Relaxed structures: Pmmn CuTe(001) on P-3m1 CaCd2Sb2(0001)

6 cells of CuTe(001) on 4 of CaCd2Sb2(0001), with [010] along [1-100]; the film is strained by +1.4% and −2.6% in the plane and +0.5% along its normal. The learned potential PET-MAD placed the film on the substrate, for up to three pairs of terminations. DFT then relaxed up to 6 Å on each side of the interface, with the rest of the substrate held and the rest of the film rigid, and the same atoms of each slab alone.

The interface (12 Ca, 24 Cd, 24 Cu, 24 Sb and 24 Te atoms), relaxed in r2SCAN+rVV10:
108
Lattice="0 8.0813 0 -9.3315 0 0 0 0 48" pbc="T T F"
Cd -7.001 1.348 7.038
Cd -2.335 1.348 7.038
Cd -4.668 5.389 7.038
Cd -0.002 5.389 7.038
Sb -4.668 2.697 7.581
Sb -0.002 2.697 7.581
Sb -7.001 6.738 7.581
Sb -2.335 6.738 7.581
Ca -4.665 0 9.545
Ca 0.001 0 9.545
Ca -6.998 4.041 9.545
Ca -2.332 4.041 9.545
Sb -6.999 1.347 11.316
Sb -2.333 1.347 11.316
Sb -4.666 5.388 11.316
Sb 0 5.388 11.316
Cd -4.666 2.694 12.33
Cd 0 2.694 12.33
Cd -6.999 6.734 12.33
Cd -2.333 6.734 12.33
Cd -6.999 1.347 14.294
Cd -2.333 1.347 14.294
Cd -4.666 5.388 14.294
Cd 0 5.388 14.294
Sb -4.666 2.694 15.308
Sb 0 2.694 15.308
Sb -6.999 6.734 15.308
Sb -2.333 6.734 15.308
Ca -4.666 0 17.102
Ca 0 0 17.102
Ca -6.999 4.041 17.102
Ca -2.333 4.041 17.102
Sb -6.999 1.347 18.895
Sb -2.333 1.347 18.895
Sb -4.666 5.388 18.895
Sb 0 5.388 18.895
Cd -4.666 2.694 19.909
Cd 0 2.694 19.909
Cd -6.999 6.734 19.909
Cd -2.333 6.734 19.909
Cd -6.999 1.347 21.873
Cd -2.333 1.347 21.873
Cd -4.666 5.388 21.873
Cd 0 5.388 21.873
Sb -4.667 2.686 22.848
Sb 0 2.689 22.849
Sb -6.999 6.727 22.848
Sb -2.334 6.729 22.849
Ca -6.991 4.031 24.687
Ca -2.344 4.038 24.685
Ca -9.326 8.079 24.683
Ca -4.677 8.071 24.688
Sb -7.006 1.345 26.505
Sb -2.336 1.333 26.459
Sb -4.667 5.387 26.51
Sb -0.002 5.373 26.455
Cd -4.659 2.667 27.259
Cd -0.017 2.685 27.28
Cd -7.016 6.71 27.267
Cd -2.32 6.723 27.276
Te -7.426 3.239 30.206
Te -4.322 3.2 30.235
Te -1.24 3.216 30.201
Te -7.448 7.241 30.238
Te -4.343 7.282 30.201
Te -1.202 7.254 30.205
Cu -7.451 1.197 31.829
Cu -1.219 1.196 31.832
Cu -4.319 5.236 31.825
Cu -1.232 5.238 31.835
Cu -4.324 1.207 31.867
Cu -7.439 5.245 31.868
Cu -8.985 3.219 32.415
Cu -2.806 7.258 32.423
Cu -5.944 3.211 32.465
Cu -2.733 3.205 32.496
Cu -9.037 7.245 32.496
Cu -5.81 7.253 32.46
Te -8.996 1.202 34.058
Te -5.891 1.188 34.07
Te -2.768 1.175 34.076
Te -9.002 5.214 34.072
Te -5.879 5.231 34.069
Te -2.776 5.242 34.063
Te -7.448 3.206 37.237
Te -4.337 3.206 37.237
Te -1.227 3.206 37.237
Te -7.448 7.247 37.237
Te -4.337 7.247 37.237
Te -1.227 7.247 37.237
Cu -7.436 1.186 38.862
Cu -4.325 1.186 38.862
Cu -1.215 1.186 38.862
Cu -7.436 5.227 38.862
Cu -4.325 5.227 38.862
Cu -1.215 5.227 38.862
Cu -8.997 3.199 39.459
Cu -5.887 3.199 39.459
Cu -2.776 3.199 39.459
Cu -8.997 7.239 39.459
Cu -5.887 7.239 39.459
Cu -2.776 7.239 39.459
Te -9.001 1.178 41.092
Te -5.89 1.178 41.092
Te -2.78 1.178 41.092
Te -9.001 5.219 41.092
Te -5.89 5.219 41.092
Te -2.78 5.219 41.092

The strained slab of Pmmn CuTe(001) alone (24 Cu and 24 Te atoms), relaxed in r2SCAN+rVV10:
48
Lattice="0 8.0813 0 -9.3315 0 0 0 0 24" pbc="T T F"
Te -7.441 3.192 6.613
Te -4.331 3.192 6.613
Te -1.22 3.192 6.613
Te -7.441 7.232 6.613
Te -4.331 7.232 6.613
Te -1.22 7.232 6.613
Cu -7.442 1.171 8.249
Cu -4.331 1.171 8.249
Cu -1.221 1.171 8.249
Cu -7.442 5.211 8.249
Cu -4.331 5.211 8.249
Cu -1.221 5.211 8.249
Cu -8.998 3.192 8.847
Cu -5.887 3.192 8.847
Cu -2.776 3.192 8.847
Cu -8.998 7.232 8.847
Cu -5.887 7.232 8.847
Cu -2.776 7.232 8.847
Te -8.998 1.173 10.471
Te -5.888 1.173 10.471
Te -2.777 1.173 10.471
Te -8.998 5.213 10.471
Te -5.888 5.213 10.471
Te -2.777 5.213 10.471
Te -7.438 3.199 13.532
Te -4.327 3.199 13.532
Te -1.217 3.199 13.532
Te -7.438 7.239 13.532
Te -4.327 7.239 13.532
Te -1.217 7.239 13.532
Cu -7.426 1.179 15.157
Cu -4.315 1.179 15.157
Cu -1.205 1.179 15.157
Cu -7.426 5.219 15.157
Cu -4.315 5.219 15.157
Cu -1.205 5.219 15.157
Cu -8.987 3.191 15.753
Cu -5.876 3.191 15.753
Cu -2.766 3.191 15.753
Cu -8.987 7.231 15.753
Cu -5.876 7.231 15.753
Cu -2.766 7.231 15.753
Te -8.991 1.171 17.387
Te -5.88 1.171 17.387
Te -2.769 1.171 17.387
Te -8.991 5.211 17.387
Te -5.88 5.211 17.387
Te -2.769 5.211 17.387
